Relaxed structures: I41/amd Mo2N(001) on P63/mmc Co(0001)

3 cells of Mo2N(001) on 10 of Co(0001), with [100] along [1-100]; the film is strained by +0.4% and −3.4% in the plane and +3.5% along its normal. The learned potential PET-MAD placed the film on the substrate, for up to three pairs of terminations. DFT then relaxed up to 6 Å on each side of the interface, with the rest of the substrate held and the rest of the film rigid, and the same atoms of each slab alone.

The interface (60 Co, 36 Mo and 18 N atoms), relaxed in r2SCAN+rVV10:
114
Lattice="0 4.2717 0 -12.3313 0 0 0 0 35.84" pbc="T T F"
Co -9.865 1.424 6.648
Co -7.399 1.424 6.648
Co -4.933 1.424 6.648
Co -2.466 1.424 6.648
Co 0 1.424 6.648
Co -11.098 3.56 6.648
Co -8.632 3.56 6.648
Co -6.166 3.56 6.648
Co -3.699 3.56 6.648
Co -1.233 3.56 6.648
Co -11.098 0.712 8.649
Co -8.632 0.712 8.649
Co -6.166 0.712 8.649
Co -3.699 0.712 8.649
Co -1.233 0.712 8.649
Co -9.865 2.848 8.649
Co -7.399 2.848 8.649
Co -4.933 2.848 8.649
Co -2.466 2.848 8.649
Co 0 2.848 8.649
Co -9.865 1.424 10.65
Co -7.399 1.424 10.65
Co -4.933 1.424 10.65
Co -2.466 1.424 10.65
Co 0 1.424 10.65
Co -11.098 3.56 10.65
Co -8.632 3.56 10.65
Co -6.166 3.56 10.65
Co -3.699 3.56 10.65
Co -1.233 3.56 10.65
Co -11.1 0.719 12.612
Co -8.632 0.718 12.614
Co -6.165 0.719 12.612
Co -3.703 0.709 12.628
Co -1.23 0.709 12.628
Co -9.872 2.848 12.608
Co -7.393 2.849 12.61
Co -2.466 2.84 12.6
Co -12.33 2.854 12.626
Co -4.934 2.854 12.626
Co -8.634 3.547 14.605
Co -9.86 1.415 14.669
Co -7.404 1.416 14.673
Co -4.934 1.43 14.677
Co -2.468 1.409 14.678
Co 0.001 1.433 14.672
Co -3.678 3.538 14.669
Co -1.257 3.538 14.673
Co -11.093 3.577 14.675
Co -6.17 3.579 14.677
Co -8.635 0.664 16.601
Co -3.711 0.674 16.594
Co -1.217 0.683 16.592
Co -12.327 2.93 16.628
Co -9.826 2.871 16.574
Co -7.442 2.88 16.57
Co -4.936 2.924 16.622
Co -11.104 0.806 16.677
Co -6.164 0.81 16.691
Co -2.468 2.777 16.69
N -6.53 1.646 18.773
N -10.656 1.673 18.76
N -2.428 1.91 18.8
Mo -8.591 1.77 18.908
Mo -4.481 1.762 18.923
Mo -0.377 1.761 18.926
Mo -10.653 3.815 18.863
Mo -6.534 3.791 18.863
Mo -2.429 4.032 18.868
Mo -8.594 3.884 20.655
Mo -4.484 3.906 20.666
Mo -0.372 3.908 20.665
Mo -10.652 1.729 20.878
Mo -6.534 1.726 20.886
Mo -2.429 1.747 20.908
N -10.646 3.875 20.993
N -6.542 3.876 20.993
N -2.428 3.869 20.992
N -8.595 3.878 22.784
N -4.484 3.884 22.79
N -0.372 3.884 22.79
Mo -8.592 1.737 22.915
Mo -4.483 1.748 22.91
Mo -0.371 1.749 22.91
Mo -10.648 3.844 23.082
Mo -6.54 3.844 23.081
Mo -2.428 3.846 23.083
Mo -10.647 1.714 24.796
Mo -6.537 1.714 24.796
Mo -2.426 1.714 24.796
Mo -8.597 3.85 24.897
Mo -4.486 3.85 24.897
Mo -0.376 3.85 24.897
N -8.593 1.71 25.048
N -4.482 1.71 25.048
N -0.372 1.71 25.048
N -10.65 1.708 26.907
N -6.539 1.708 26.907
N -2.429 1.708 26.907
Mo -10.647 3.844 27.036
Mo -6.537 3.844 27.036
Mo -2.426 3.844 27.036
Mo -8.592 1.7 27.17
Mo -4.482 1.7 27.17
Mo -0.371 1.7 27.17
Mo -10.651 1.707 28.927
Mo -6.541 1.707 28.927
Mo -2.431 1.707 28.927
Mo -8.588 3.856 28.868
Mo -4.478 3.856 28.868
Mo -0.367 3.856 28.868
N -10.643 3.837 29.245
N -6.532 3.837 29.245
N -2.422 3.837 29.245

The strained slab of I41/amd Mo2N(001) alone (36 Mo and 18 N atoms), relaxed in r2SCAN+rVV10:
54
Lattice="0 4.2717 0 -12.3313 0 0 0 0 24" pbc="T T F"
N -10.649 1.746 6.655
N -6.539 1.746 6.655
N -2.429 1.746 6.655
Mo -10.649 3.884 6.994
Mo -6.538 3.884 6.994
Mo -2.428 3.884 6.994
Mo -8.594 1.739 7.062
Mo -4.484 1.739 7.062
Mo -0.373 1.739 7.062
Mo -8.594 3.866 8.717
Mo -4.484 3.866 8.717
Mo -0.374 3.866 8.717
Mo -10.65 1.735 8.865
Mo -6.539 1.735 8.865
Mo -2.429 1.735 8.865
N -10.649 3.871 9.026
N -6.539 3.871 9.026
N -2.429 3.871 9.026
N -8.595 3.872 10.86
N -4.484 3.872 10.86
N -0.374 3.872 10.86
Mo -8.594 1.735 10.993
Mo -4.483 1.735 10.993
Mo -0.373 1.735 10.993
Mo -10.65 3.866 11.159
Mo -6.54 3.866 11.159
Mo -2.429 3.866 11.159
Mo -10.648 1.735 12.866
Mo -6.537 1.735 12.866
Mo -2.427 1.735 12.866
Mo -8.597 3.871 12.967
Mo -4.487 3.871 12.967
Mo -0.376 3.871 12.967
N -8.593 1.731 13.117
N -4.483 1.731 13.117
N -0.372 1.731 13.117
N -10.65 1.729 14.977
N -6.54 1.729 14.977
N -2.429 1.729 14.977
Mo -10.648 3.864 15.105
Mo -6.537 3.864 15.105
Mo -2.427 3.864 15.105
Mo -8.593 1.721 15.24
Mo -4.482 1.721 15.24
Mo -0.372 1.721 15.24
Mo -8.589 3.877 16.938
Mo -4.478 3.877 16.938
Mo -0.368 3.877 16.938
Mo -10.652 1.728 16.996
Mo -6.542 1.728 16.996
Mo -2.431 1.728 16.996
N -10.643 3.858 17.315
N -6.533 3.858 17.315
N -2.422 3.858 17.315
